Relaxed point defects in SrGeTeO6 (P312)

Each is one defect in a periodic cell, named by the atoms that it adds and removes. Nearby atoms may have rearranged, and its site needn't be the most stable one. Unless it was free, the lattice is the bulk crystal's, which may come from another functional.

One O vacancy (Ge8O47Sr8Te8, charge +2), loosely relaxed in r2SCAN:
71
Lattice="-5.0788 -8.7968 0 -10.1576 0 0 0 0 -10.8814" pbc="T T T"
O -7.032 -8.774 -9.255
O -9.356 -7.09 -9.34
O -4.422 -4.26 -9.316
O -9.172 -1.677 -9.263
O -12.106 -8.794 -9.237
O -4.155 -7.093 -9.247
O -11.841 -6 -9.176
O -9.582 -4.423 -9.235
O -6.634 -2.683 -9.241
O -1.583 -2.701 -9.236
O -4.101 -1.523 -9.152
O -6.585 -6.145 -8.929
Te -7.866 -7.379 -8.291
Ge -4.901 -5.675 -8.299
Te -10.144 -2.915 -8.17
Ge -7.633 -1.465 -8.167
Te -12.729 -7.362 -8.146
Ge -10.281 -5.8 -8.146
Te -5.076 -2.829 -8.136
Ge -2.496 -1.483 -8.138
O -11.147 -7.109 -7.075
O -8.631 -6.1 -7.122
O -10.781 -4.366 -7.059
O -5.638 -4.399 -7.128
O -8.563 -2.732 -7.101
O -3.484 -2.686 -7.06
O -6.081 -1.632 -7.051
O -0.934 -1.616 -7.104
O -8.285 -0.025 -7.094
O -8.076 -8.74 -7.003
O -3.637 -6.141 -7.034
Sr -10.168 -8.793 -5.367
Sr -12.702 -4.41 -5.383
Sr -7.63 -4.364 -5.402
Sr -10.102 -0.101 -5.324
O -14.271 -7.14 -3.801
O -9.184 -7.13 -3.8
O -11.705 -6.087 -3.808
O -6.626 -6.1 -3.821
O -9.545 -4.426 -3.806
O -4.471 -4.436 -3.808
O -11.728 -2.726 -3.809
O -6.655 -2.731 -3.815
O -9.165 -1.702 -3.802
O -4.1 -1.689 -3.807
O -7.02 -0.029 -3.808
O -1.922 -0.03 -3.798
Te -12.685 -7.341 -2.723
Te -7.606 -7.347 -2.718
Ge -10.138 -5.886 -2.727
Ge -5.071 -5.888 -2.724
Te -10.154 -2.957 -2.724
Te -5.076 -2.961 -2.737
Ge -7.608 -1.486 -2.727
Ge -2.541 -1.482 -2.724
O -5.688 -4.434 -1.653
O -3.502 -2.732 -1.651
O -11.1 -7.13 -1.649
O -6.026 -7.132 -1.638
O -13.663 -6.08 -1.647
O -8.571 -6.072 -1.644
O -10.735 -4.434 -1.646
O -8.577 -2.725 -1.642
O -11.137 -1.703 -1.641
O -6.065 -1.718 -1.649
O -8.195 -0.029 -1.641
O -3.143 -0.027 -1.643
Sr -12.634 -4.378 -0.086
Sr -7.629 -4.347 -0.054
Sr -5.15 -0.075 -0.1
Sr -10.124 -0.04 -0.069

One O vacancy (Ge8O47Sr8Te8, charge +1, atomic moments summing to 0.7 μB), loosely relaxed in r2SCAN:
71
Lattice="-5.0788 -8.7968 0 -10.1576 0 0 0 0 -10.8814" pbc="T T T"
O -4.4 -4.255 -9.362
O -14.248 -7.094 -9.339
O -6.669 -2.711 -9.25
O -9.202 -1.684 -9.257
O -9.194 -7.101 -9.168
O -11.737 -6.063 -9.211
O -6.558 -6.082 -9.183
O -9.576 -4.42 -9.218
O -1.613 -2.71 -9.229
O -4.132 -1.566 -9.188
O -7.001 -0.026 -9.231
O -1.945 -0.008 -9.199
Ge -4.933 -5.7 -8.419
Te -12.708 -7.358 -8.176
Te -10.186 -2.931 -8.16
Te -5.094 -2.86 -8.168
Ge -7.654 -1.481 -8.178
Te -7.662 -7.341 -8.079
Ge -10.193 -5.845 -8.105
Ge -2.546 -1.464 -8.132
O -5.673 -4.444 -7.198
O -3.662 -6.136 -7.118
O -10.821 -4.388 -7.07
O -8.601 -2.72 -7.089
O -3.517 -2.74 -7.083
O -6.108 -1.681 -7.053
O -0.976 -1.645 -7.078
O -8.3 -0.018 -7.125
O -11.18 -7.104 -7.038
O -8.653 -6.029 -6.991
O -3.168 -0.056 -6.998
Sr -2.571 -4.431 -5.422
Sr -7.592 -4.317 -5.422
Sr -10.101 -0.098 -5.359
Sr -5.112 -0.012 -5.395
O -9.196 -7.152 -3.799
O -4.117 -7.11 -3.812
O -11.71 -6.072 -3.802
O -6.64 -6.086 -3.834
O -9.52 -4.428 -3.807
O -4.493 -4.402 -3.806
O -11.72 -2.742 -3.815
O -6.652 -2.693 -3.78
O -9.158 -1.688 -3.797
O -4.095 -1.674 -3.79
O -7.029 -0.009 -3.788
O -1.91 -0.033 -3.809
Te -7.603 -7.351 -2.736
Te -12.7 -7.321 -2.714
Ge -10.137 -5.888 -2.737
Ge -5.086 -5.858 -2.733
Te -10.137 -2.957 -2.732
Te -5.077 -2.93 -2.703
Ge -7.606 -1.457 -2.688
Ge -2.527 -1.489 -2.732
O -6.022 -7.124 -1.661
O -8.577 -6.091 -1.651
O -3.516 -6.043 -1.658
O -11.125 -1.705 -1.653
O -11.114 -7.114 -1.64
O -10.717 -4.432 -1.65
O -5.709 -4.414 -1.648
O -8.567 -2.719 -1.636
O -3.48 -2.741 -1.646
O -6.041 -1.659 -1.618
O -8.238 -0.001 -1.633
O -3.114 -0.031 -1.646
Sr -12.595 -4.394 -0.057
Sr -10.134 -8.764 -0.018
Sr -7.656 -4.394 -0.016
Sr -0.047 -0.037 -0.028

One Te vacancy (Ge8O48Sr8Te7, charge -6), loosely relaxed in r2SCAN:
71
Lattice="-5.0788 -8.7968 0 -10.1576 0 0 0 0 -10.8814" pbc="T T T"
Sr -7.611 -4.394 -10.695
Sr -14.83 -8.643 -10.579
Sr -10.508 -8.517 -10.569
Sr -12.772 -4.835 -10.574
O -4.128 -6.608 -9.717
O -11.282 -6.314 -9.695
O -7.46 -0.261 -9.697
O -4.535 -4.151 -9.26
O -9.391 -1.835 -9.251
O -8.958 -7.212 -9.247
O -6.595 -5.996 -9.21
O -9.506 -4.492 -9.207
O -6.756 -2.701 -9.208
O -1.724 -2.873 -9.124
O -4.163 -1.475 -9.123
O -1.739 -0.061 -9.128
Ge -4.797 -5.851 -8.263
Ge -10.285 -6.118 -8.247
Ge -7.778 -1.226 -8.248
Te -7.461 -7.286 -8.116
Te -10.194 -3.096 -8.117
Te -5.205 -2.82 -8.114
Ge -2.542 -1.469 -8.112
O -5.851 -7.1 -7.127
O -8.422 -6.058 -7.062
O -3.551 -5.753 -7.062
O -10.827 -4.576 -7.113
O -5.784 -4.27 -7.062
O -8.649 -2.866 -7.065
O -6.164 -1.525 -7.113
O -8.029 -8.774 -6.972
O -10.828 -7.234 -7.036
O -3.626 -2.574 -6.976
O -11.202 -1.858 -6.976
O -8.47 -0.196 -7.036
Sr -10.144 -8.771 -5.608
Sr -7.623 -4.396 -5.558
Sr -2.57 -4.407 -5.615
Sr -10.148 -0.029 -5.61
O -4.152 -7.131 -3.858
O -11.717 -6.036 -3.854
O -6.985 -0.031 -3.852
O -9.194 -7.119 -3.775
O -6.669 -6.064 -3.775
O -9.538 -4.39 -3.773
O -4.476 -4.402 -3.78
O -6.652 -2.743 -3.774
O -9.189 -1.676 -3.778
O -1.598 -2.723 -3.74
O -4.101 -1.656 -3.738
O -1.926 -0.021 -3.739
Te -12.699 -7.33 -2.83
Te -7.625 -7.344 -2.674
Ge -10.161 -5.852 -2.731
Ge -5.089 -5.874 -2.735
Te -10.17 -2.922 -2.674
Te -5.066 -2.932 -2.675
Ge -7.608 -1.472 -2.733
Ge -2.54 -1.467 -2.636
O -13.322 -8.788 -1.743
O -11.127 -7.143 -1.74
O -13.647 -6.061 -1.745
O -6.015 -7.135 -1.639
O -8.592 -6.039 -1.633
O -10.791 -4.42 -1.636
O -5.711 -4.423 -1.637
O -3.479 -2.768 -1.604
O -8.555 -2.736 -1.635
O -6.054 -1.645 -1.636
O -0.945 -1.628 -1.603
O -3.198 -0.004 -1.602

One Te vacancy (Ge8O48Sr8Te7, charge -5, atomic moments summing to 0.8 μB), loosely relaxed in r2SCAN:
71
Lattice="-5.0788 -8.7968 0 -10.1576 0 0 0 0 -10.8814" pbc="T T T"
Sr -7.615 -4.398 -10.725
Sr -14.875 -8.66 -10.615
Sr -10.47 -8.527 -10.603
Sr -12.763 -4.806 -10.605
O -4.103 -6.643 -9.665
O -11.307 -6.32 -9.657
O -7.453 -0.21 -9.637
O -8.965 -7.194 -9.258
O -4.535 -4.173 -9.266
O -9.37 -1.821 -9.251
O -6.581 -6.009 -9.224
O -9.515 -4.489 -9.214
O -6.752 -2.678 -9.225
O -1.713 -2.863 -9.14
O -4.161 -1.487 -9.141
O -1.751 -0.059 -9.143
Ge -10.258 -6.094 -8.238
Ge -4.833 -5.845 -8.248
Ge -7.772 -1.258 -8.224
Te -7.467 -7.294 -8.126
Te -10.197 -3.083 -8.125
Te -5.194 -2.822 -8.129
Ge -2.542 -1.47 -8.124
O -5.863 -7.102 -7.124
O -8.436 -6.059 -7.074
O -3.548 -5.788 -7.064
O -10.821 -4.566 -7.113
O -5.765 -4.289 -7.078
O -8.645 -2.838 -7.068
O -6.16 -1.538 -7.112
O -8.045 -8.776 -6.99
O -10.838 -7.225 -7.044
O -3.618 -2.589 -6.996
O -11.196 -1.843 -6.991
O -8.448 -0.162 -7.04
Sr -10.142 -8.775 -5.586
Sr -2.564 -4.398 -5.588
Sr -10.165 -0.029 -5.579
Sr -7.62 -4.397 -5.54
O -4.153 -7.135 -3.851
O -11.723 -6.038 -3.85
O -9.199 -7.117 -3.778
O -6.671 -6.067 -3.774
O -9.539 -4.39 -3.774
O -4.478 -4.407 -3.78
O -6.652 -2.744 -3.772
O -9.186 -1.675 -3.778
O -6.986 -0.031 -3.848
O -1.594 -2.721 -3.744
O -4.101 -1.662 -3.741
O -1.933 -0.021 -3.741
Te -12.7 -7.334 -2.821
Te -7.63 -7.345 -2.673
Ge -10.164 -5.85 -2.731
Ge -5.094 -5.877 -2.733
Te -10.168 -2.921 -2.674
Te -5.065 -2.935 -2.673
Ge -7.605 -1.474 -2.73
Ge -2.542 -1.469 -2.637
O -13.314 -8.793 -1.728
O -11.129 -7.135 -1.731
O -13.656 -6.071 -1.732
O -6.021 -7.136 -1.634
O -8.598 -6.043 -1.63
O -10.79 -4.418 -1.634
O -5.708 -4.426 -1.632
O -3.477 -2.773 -1.604
O -8.556 -2.733 -1.631
O -6.052 -1.648 -1.63
O -0.945 -1.626 -1.604
O -3.204 -0.006 -1.604

One Ge vacancy (Ge7O48Sr8Te8, charge -4), loosely relaxed in r2SCAN:
71
Lattice="-5.0788 -8.7968 0 -10.1576 0 0 0 0 -10.8814" pbc="T T T"
Sr -10.155 -8.795 -10.744
Sr -5.095 -8.671 -10.74
Sr -2.64 -4.478 -10.739
Sr -7.498 -4.441 -10.74
O -14.078 -7.156 -9.455
O -6.78 -6.207 -9.446
O -4.534 -4.218 -9.449
O -9.233 -7.172 -9.204
O -11.696 -6.02 -9.218
O -9.54 -4.404 -9.239
O -6.709 -2.718 -9.219
O -1.581 -2.727 -9.244
O -9.188 -1.661 -9.244
O -4.135 -1.612 -9.204
O -6.945 -0.009 -9.206
O -1.909 -0.05 -9.225
Te -12.786 -7.283 -8.161
Te -7.532 -7.275 -8.161
Ge -10.16 -5.914 -8.16
Te -5.074 -3.035 -8.159
Te -10.155 -2.929 -8.162
Ge -7.571 -1.442 -8.162
Ge -2.579 -1.435 -8.165
O -11.085 -7.174 -7.117
O -8.627 -6.022 -7.098
O -10.781 -4.4 -7.083
O -8.569 -2.737 -7.084
O -3.436 -2.711 -7.105
O -0.959 -1.651 -7.086
O -6.017 -1.613 -7.119
O -8.247 -0.062 -7.103
O -3.209 -0.006 -7.12
O -6.238 -7.151 -6.87
O -13.545 -6.231 -6.867
O -5.601 -4.214 -6.86
Sr -10.156 -8.795 -5.581
Sr -5.055 -8.658 -5.586
Sr -7.508 -4.481 -5.587
Sr -2.671 -4.449 -5.589
O -9.207 -7.127 -3.796
O -4.125 -7.124 -3.783
O -11.725 -6.053 -3.793
O -6.647 -6.055 -3.782
O -9.522 -4.406 -3.793
O -4.46 -4.406 -3.782
O -6.668 -2.727 -3.792
O -1.594 -2.741 -3.793
O -4.109 -1.653 -3.795
O -9.195 -1.645 -3.793
O -6.996 -0.01 -3.796
O -1.919 -0.01 -3.793
Te -12.691 -7.331 -2.721
Te -7.62 -7.332 -2.721
Ge -10.155 -5.852 -2.723
Ge -5.077 -5.862 -2.718
Te -10.156 -2.932 -2.723
Te -5.079 -2.926 -2.72
Ge -7.626 -1.469 -2.722
Ge -2.53 -1.469 -2.722
O -6.028 -7.127 -1.657
O -8.588 -6.054 -1.651
O -3.506 -6.056 -1.657
O -10.788 -4.407 -1.652
O -5.696 -4.406 -1.655
O -8.563 -2.739 -1.652
O -3.488 -2.728 -1.651
O -0.961 -1.647 -1.653
O -8.236 -0.011 -1.651
O -11.103 -7.128 -1.648
O -6.048 -1.653 -1.646
O -3.159 -0.011 -1.647

One Ge vacancy (Ge7O48Sr8Te8, charge -3, atomic moments summing to 0.9 μB), loosely relaxed in r2SCAN:
71
Lattice="-5.0788 -8.7968 0 -10.1576 0 0 0 0 -10.8814" pbc="T T T"
Sr -10.154 -8.791 -10.783
Sr -5.101 -8.697 -10.773
Sr -2.606 -4.466 -10.775
Sr -7.522 -4.428 -10.774
O -14.102 -7.143 -9.429
O -6.775 -6.193 -9.422
O -4.523 -4.239 -9.43
O -9.231 -7.165 -9.203
O -11.7 -6.027 -9.215
O -9.541 -4.406 -9.241
O -6.699 -2.719 -9.22
O -1.579 -2.726 -9.246
O -9.188 -1.663 -9.242
O -4.129 -1.625 -9.217
O -6.962 -0.007 -9.214
O -1.915 -0.043 -9.224
Te -12.768 -7.291 -8.162
Te -7.55 -7.284 -8.157
Ge -10.161 -5.895 -8.157
Te -5.07 -3.012 -8.164
Te -10.157 -2.934 -8.162
Ge -7.586 -1.454 -8.163
Ge -2.564 -1.444 -8.166
O -11.1 -7.161 -7.106
O -8.627 -6.031 -7.094
O -10.782 -4.401 -7.079
O -8.569 -2.737 -7.085
O -3.443 -2.713 -7.108
O -0.959 -1.654 -7.087
O -6.022 -1.629 -7.112
O -8.243 -0.054 -7.106
O -3.201 -0.008 -7.116
O -6.221 -7.153 -6.889
O -13.561 -6.213 -6.887
O -5.599 -4.237 -6.887
Sr -5.055 -8.687 -5.552
Sr -7.532 -4.474 -5.554
Sr -2.645 -4.424 -5.551
Sr -5.074 0.001 -5.541
O -9.205 -7.125 -3.797
O -4.125 -7.121 -3.787
O -11.724 -6.054 -3.795
O -6.645 -6.056 -3.786
O -9.524 -4.405 -3.796
O -4.462 -4.407 -3.786
O -6.666 -2.724 -3.795
O -1.59 -2.738 -3.795
O -4.106 -1.657 -3.795
O -9.193 -1.646 -3.796
O -6.999 -0.009 -3.797
O -1.922 -0.01 -3.794
Te -12.693 -7.329 -2.721
Te -7.617 -7.33 -2.721
Ge -10.154 -5.851 -2.724
Ge -5.077 -5.862 -2.718
Te -10.155 -2.93 -2.724
Te -5.079 -2.928 -2.72
Ge -7.626 -1.469 -2.723
Ge -2.528 -1.47 -2.722
O -6.029 -7.125 -1.653
O -3.508 -6.057 -1.652
O -10.783 -4.406 -1.651
O -5.693 -4.407 -1.651
O -8.564 -2.737 -1.65
O -0.961 -1.649 -1.65
O -11.105 -7.124 -1.648
O -8.589 -6.057 -1.648
O -3.489 -2.726 -1.649
O -6.049 -1.655 -1.646
O -8.232 -0.009 -1.649
O -3.155 -0.011 -1.646

One interstitial Te atom (Ge8O48Sr8Te9, charge +6), loosely relaxed in r2SCAN:
73
Lattice="-5.0788 -8.7968 0 -10.1576 0 0 0 0 -10.8814" pbc="T T T"
Te -10.174 -5.883 -10.877
Sr -7.206 -4.178 -10.879
Sr -2.969 -4.162 -10.88
O -9.406 -7.116 -9.569
O -11.63 -5.925 -9.572
O -9.483 -4.606 -9.558
O -12.089 -8.774 -9.291
O -4.159 -7.084 -9.31
O -6.695 -6.116 -9.282
O -11.7 -2.768 -9.276
O -9.125 -1.684 -9.305
O -1.974 -0.091 -9.307
O -4.659 -4.416 -9.229
O -6.567 -2.594 -9.224
O -4.033 -1.852 -9.225
Te -12.801 -7.391 -8.228
Te -7.527 -7.426 -8.212
Ge -5.119 -5.856 -8.164
Te -10.147 -2.831 -8.21
Ge -7.576 -1.462 -8.163
Ge -2.555 -1.539 -8.155
Ge -10.152 -5.879 -8.103
Te -5.084 -2.955 -8.032
O -11.178 -7.088 -7.242
O -8.6 -6.168 -7.231
O -13.631 -6.025 -7.197
O -10.688 -4.393 -7.227
O -8.548 -2.795 -7.184
O -3.22 -0.028 -7.182
O -6.006 -7.172 -7.121
O -0.971 -1.648 -7.112
O -8.26 -0.031 -7.122
O -5.715 -4.453 -7.02
O -3.472 -2.756 -7.018
O -6.063 -1.658 -7.021
Sr -10.169 -8.793 -5.44
Sr -12.687 -4.432 -5.436
Sr -7.639 -4.421 -5.435
Sr -10.15 -0.016 -5.438
O -4.455 -4.441 -3.858
O -6.701 -2.743 -3.856
O -4.106 -1.651 -3.86
O -4.15 -7.157 -3.761
O -9.201 -1.644 -3.757
O -1.896 -0.04 -3.768
O -6.684 -6.025 -3.694
O -1.618 -2.8 -3.693
O -6.948 -0.02 -3.686
O -9.135 -7.085 -3.644
O -11.715 -6.161 -3.638
O -9.628 -4.391 -3.633
Ge -10.158 -5.883 -2.766
Te -5.088 -2.945 -2.845
Te -12.794 -7.413 -2.657
Te -7.509 -7.396 -2.67
Ge -5.043 -5.847 -2.717
Te -10.18 -2.829 -2.659
Ge -7.62 -1.528 -2.712
Ge -2.591 -1.466 -2.724
O -5.518 -4.409 -1.653
O -3.606 -2.586 -1.655
O -8.229 -8.77 -1.601
O -6.007 -7.08 -1.572
O -13.632 -6.103 -1.593
O -8.629 -2.76 -1.589
O -6.138 -1.843 -1.649
O -1.051 -1.684 -1.569
O -8.203 -0.079 -1.569
O -10.932 -7.121 -1.311
O -8.72 -5.927 -1.304
O -10.857 -4.599 -1.299
Sr -5.073 -0.505 -0.001
Sr -10.165 -0.019 0.001

One interstitial Te atom (Ge8O48Sr8Te9, charge +4), loosely relaxed in r2SCAN:
73
Lattice="-5.0788 -8.7968 0 -10.1576 0 0 0 0 -10.8814" pbc="T T T"
Sr -7.197 -4.161 -10.88
O -12.068 -8.718 -9.263
O -9.321 -7.146 -9.294
O -4.151 -7.056 -9.299
O -6.734 -6.084 -9.257
O -11.678 -5.946 -9.304
O -9.47 -4.508 -9.328
O -4.669 -4.404 -9.252
O -11.684 -2.789 -9.264
O -6.565 -2.547 -9.255
O -9.127 -1.665 -9.302
O -1.959 -0.063 -9.292
O -4.01 -1.826 -9.248
Te -7.594 -7.407 -8.194
Te -12.777 -7.31 -8.199
Ge -5.147 -5.855 -8.166
Te -10.105 -2.875 -8.207
Ge -2.512 -1.526 -8.166
Ge -7.584 -1.409 -8.172
Te -5.081 -2.928 -8.071
Ge -10.155 -5.876 -7.968
O -3.53 -5.999 -7.155
O -8.513 -2.743 -7.166
O -13.344 -8.785 -7.128
O -6.034 -7.156 -7.123
O -11.209 -7.07 -7.085
O -8.591 -6.171 -7.082
O -10.668 -4.36 -7.099
O -5.736 -4.412 -7.051
O -3.469 -2.756 -7.051
O -11.098 -1.657 -7.125
O -6.043 -1.621 -7.052
O -3.185 -0.056 -7.146
Sr -10.156 -8.774 -5.445
Sr -12.672 -4.405 -5.447
Sr -7.643 -4.407 -5.443
Sr -0.001 -0.003 -5.445
O -6.975 -8.786 -3.757
O -14.28 -7.158 -3.764
O -9.106 -7.066 -3.801
O -11.726 -6.169 -3.803
O -9.645 -4.358 -3.787
O -4.423 -4.415 -3.835
O -6.69 -2.756 -3.833
O -9.219 -1.653 -3.758
O -4.117 -1.622 -3.832
O -6.629 -6.001 -3.73
O -1.644 -2.741 -3.72
O -6.968 -0.057 -3.737
Ge -10.161 -5.873 -2.92
Te -5.077 -2.931 -2.814
Te -12.72 -7.408 -2.692
Te -7.54 -7.311 -2.686
Ge -5.012 -5.858 -2.721
Te -10.21 -2.874 -2.677
Ge -7.647 -1.526 -2.718
Ge -2.576 -1.41 -2.714
O -8.254 -8.717 -1.623
O -10.992 -7.144 -1.593
O -6.004 -7.064 -1.589
O -13.584 -6.087 -1.628
O -8.636 -5.945 -1.578
O -10.845 -4.508 -1.558
O -5.489 -4.409 -1.635
O -8.632 -2.788 -1.62
O -3.591 -2.552 -1.632
O -6.149 -1.833 -1.635
O -1.034 -1.665 -1.583
O -8.193 -0.062 -1.59
Sr -5.077 -8.789 0.001
Te -10.156 -5.859 -0.002
Sr -2.959 -4.165 0
Sr -5.082 -0.474 0.001

One interstitial Te atom (Ge8O48Sr8Te9, charge +5, atomic moments summing to 0.9 μB), loosely relaxed in r2SCAN:
73
Lattice="-5.0788 -8.7968 0 -10.1576 0 0 0 0 -10.8814" pbc="T T T"
O -9.341 -7.127 -9.4
O -11.652 -5.938 -9.409
O -9.473 -4.533 -9.425
O -12.075 -8.728 -9.282
O -4.154 -7.053 -9.316
O -6.721 -6.086 -9.275
O -11.689 -2.778 -9.279
O -6.557 -2.546 -9.251
O -9.121 -1.666 -9.316
O -1.96 -0.069 -9.308
O -4.672 -4.399 -9.25
O -4.012 -1.833 -9.247
Te -7.566 -7.409 -8.214
Te -12.793 -7.337 -8.217
Ge -5.137 -5.845 -8.173
Te -10.119 -2.85 -8.223
Ge -2.525 -1.525 -8.171
Ge -7.58 -1.42 -8.177
Te -5.078 -2.928 -8.06
Ge -10.156 -5.872 -8.016
O -11.202 -7.072 -7.15
O -3.503 -5.994 -7.183
O -10.675 -4.364 -7.158
O -8.52 -2.769 -7.193
O -3.206 -0.037 -7.177
O -6.023 -7.154 -7.133
O -8.594 -6.166 -7.146
O -11.105 -1.647 -7.132
O -8.271 0 -7.136
O -5.727 -4.418 -7.045
O -3.467 -2.746 -7.041
O -6.051 -1.625 -7.047
Sr -10.157 -8.777 -5.445
Sr -12.677 -4.405 -5.445
Sr -7.639 -4.408 -5.443
Sr -0.002 -0.002 -5.445
O -4.134 -7.159 -3.754
O -4.432 -4.422 -3.84
O -6.691 -2.747 -3.841
O -4.11 -1.626 -3.843
O -1.894 0 -3.752
O -9.113 -7.066 -3.737
O -11.724 -6.162 -3.738
O -6.655 -5.995 -3.699
O -9.639 -4.361 -3.727
O -1.636 -2.763 -3.697
O -9.21 -1.641 -3.75
O -6.946 -0.036 -3.705
Ge -10.16 -5.869 -2.869
Te -5.076 -2.929 -2.826
Te -12.75 -7.408 -2.67
Te -7.526 -7.338 -2.667
Ge -5.018 -5.851 -2.713
Te -10.197 -2.847 -2.663
Ge -7.632 -1.524 -2.711
Ge -2.583 -1.422 -2.71
O -8.249 -8.729 -1.606
O -6.003 -7.062 -1.574
O -13.596 -6.088 -1.607
O -5.485 -4.403 -1.638
O -8.629 -2.776 -1.605
O -3.597 -2.553 -1.635
O -6.146 -1.841 -1.636
O -1.041 -1.663 -1.571
O -8.19 -0.067 -1.573
O -10.971 -7.124 -1.487
O -8.66 -5.937 -1.475
O -10.84 -4.532 -1.458
Sr -5.077 -8.791 -0.001
Te -10.156 -5.861 -0.002
Sr -2.975 -4.152 0
Sr -7.182 -4.149 0
Sr -5.082 -0.496 -0.001

One interstitial Te atom (Ge8O48Sr8Te9, charge +3, atomic moments summing to 0.7 μB), loosely relaxed in r2SCAN:
73
Lattice="-5.0788 -8.7968 0 -10.1576 0 0 0 0 -10.8814" pbc="T T T"
Sr -3.073 -4.104 -10.875
Sr -4.983 -0.312 -10.86
O -9.531 -4.498 -9.321
O -11.727 -2.821 -9.26
O -6.632 -2.669 -9.253
O -4.06 -1.884 -9.272
O -9.177 -1.677 -9.288
O -2.028 -0.093 -9.286
O -12.069 -8.768 -9.211
O -4.161 -7.136 -9.23
O -6.754 -6.143 -9.219
O -4.683 -4.493 -9.222
O -9.363 -7.206 -9.114
O -11.736 -6.017 -9.12
Te -7.661 -7.442 -8.15
Te -10.138 -2.927 -8.203
Ge -2.55 -1.563 -8.164
Ge -7.615 -1.476 -8.188
Te -12.79 -7.377 -8.107
Ge -5.174 -5.934 -8.124
Te -5.121 -2.993 -8.088
Ge -10.17 -5.962 -7.883
O -8.542 -2.795 -7.17
O -6.08 -7.222 -7.095
O -3.592 -6.096 -7.061
O -10.693 -4.405 -7.076
O -3.504 -2.812 -7.074
O -11.131 -1.706 -7.12
O -6.066 -1.686 -7.068
O -8.271 -0.08 -7.081
O -3.2 -0.123 -7.104
O -8.591 -6.182 -6.987
O -5.747 -4.466 -7.037
O -11.248 -7.116 -6.949
Sr -5.078 -8.792 -5.445
Sr -12.67 -4.411 -5.446
Sr -7.608 -4.377 -5.439
Sr -5.085 -0.035 -5.446
O -9.082 -7.067 -3.912
O -9.609 -4.304 -3.9
O -6.936 -8.741 -3.797
O -14.226 -7.108 -3.777
O -11.679 -6.114 -3.813
O -6.554 -5.985 -3.797
O -4.387 -4.364 -3.815
O -6.642 -2.707 -3.819
O -1.587 -2.668 -3.798
O -9.141 -1.596 -3.799
O -4.07 -1.599 -3.844
O -6.919 -0.007 -3.727
Ge -10.067 -5.832 -2.989
Te -5.037 -2.876 -2.797
Te -10.15 -2.828 -2.76
Ge -2.517 -1.364 -2.75
Te -12.671 -7.35 -2.695
Te -7.528 -7.255 -2.747
Ge -4.985 -5.82 -2.733
Ge -7.592 -1.464 -2.701
O -8.567 -5.897 -1.779
O -8.203 -8.684 -1.668
O -10.779 -4.422 -1.707
O -8.578 -2.751 -1.668
O -3.518 -2.515 -1.658
O -10.991 -7.09 -1.608
O -5.99 -7.015 -1.619
O -13.56 -6.033 -1.632
O -5.471 -4.356 -1.622
O -6.069 -1.728 -1.632
O -0.965 -1.622 -1.644
O -8.184 -0.006 -1.597
Sr -5.106 -8.771 -0.001
Te -10.489 -5.652 -0.002
Sr -7.292 -4.321 -0.03

One interstitial Ge atom (Ge9O48Sr8Te8, charge +4), loosely relaxed in r2SCAN:
73
Lattice="-5.0788 -8.7968 0 -10.1576 0 0 0 0 -10.8814" pbc="T T T"
Ge -10.168 -5.884 -10.878
Sr -7.273 -4.211 -10.877
Sr -2.897 -4.196 -10.879
Sr -5.077 -0.437 -10.877
Sr -10.166 -0.021 -10.877
O -9.333 -7.074 -9.532
O -11.621 -6.007 -9.525
O -9.55 -4.562 -9.527
O -4.142 -7.084 -9.336
O -6.671 -6.089 -9.304
O -11.726 -2.75 -9.304
O -9.128 -1.704 -9.337
O -1.984 -0.069 -9.336
O -7.006 -0.009 -9.308
O -4.605 -4.415 -9.223
O -6.583 -2.635 -9.226
O -4.052 -1.812 -9.222
Te -12.754 -7.366 -8.276
Te -7.582 -7.388 -8.27
Te -10.146 -2.894 -8.272
Ge -10.163 -5.883 -8.179
Ge -5.108 -5.874 -8.176
Ge -7.594 -1.47 -8.177
Ge -2.54 -1.514 -8.17
Te -5.082 -2.952 -8.055
O -6.037 -7.176 -7.161
O -11.156 -7.106 -7.24
O -8.608 -6.134 -7.24
O -13.624 -6.039 -7.206
O -10.722 -4.409 -7.238
O -8.559 -2.81 -7.206
O -11.103 -1.663 -7.16
O -8.259 -0.016 -7.163
O -3.219 -0.009 -7.202
O -5.706 -4.455 -7.033
O -3.467 -2.745 -7.032
O -6.068 -1.661 -7.031
Sr -10.17 -8.77 -5.441
Sr -12.668 -4.442 -5.439
Sr -7.657 -4.435 -5.44
Sr -10.158 -0.013 -5.439
O -4.463 -4.444 -3.848
O -6.703 -2.731 -3.845
O -4.098 -1.652 -3.846
O -14.284 -7.162 -3.716
O -6.699 -6.034 -3.676
O -11.765 -2.81 -3.672
O -9.226 -1.658 -3.712
O -6.952 -0.004 -3.671
O -1.899 -0.015 -3.714
O -9.164 -7.104 -3.64
O -11.714 -6.13 -3.635
O -9.6 -4.407 -3.633
Te -5.089 -2.943 -2.824
Ge -10.157 -5.883 -2.698
Ge -5.059 -5.863 -2.704
Ge -7.634 -1.504 -2.7
Ge -2.57 -1.469 -2.704
Te -12.742 -7.382 -2.6
Te -7.564 -7.365 -2.607
Te -10.18 -2.891 -2.602
O -5.569 -4.406 -1.658
O -3.589 -2.626 -1.654
O -6.118 -1.802 -1.656
O -13.654 -6.077 -1.574
O -8.599 -2.749 -1.568
O -3.156 -0.005 -1.572
O -6.024 -7.076 -1.541
O -1.045 -1.708 -1.534
O -8.193 -0.06 -1.538
O -8.711 -6.011 -1.352
O -10.997 -7.079 -1.345
O -10.777 -4.564 -1.345
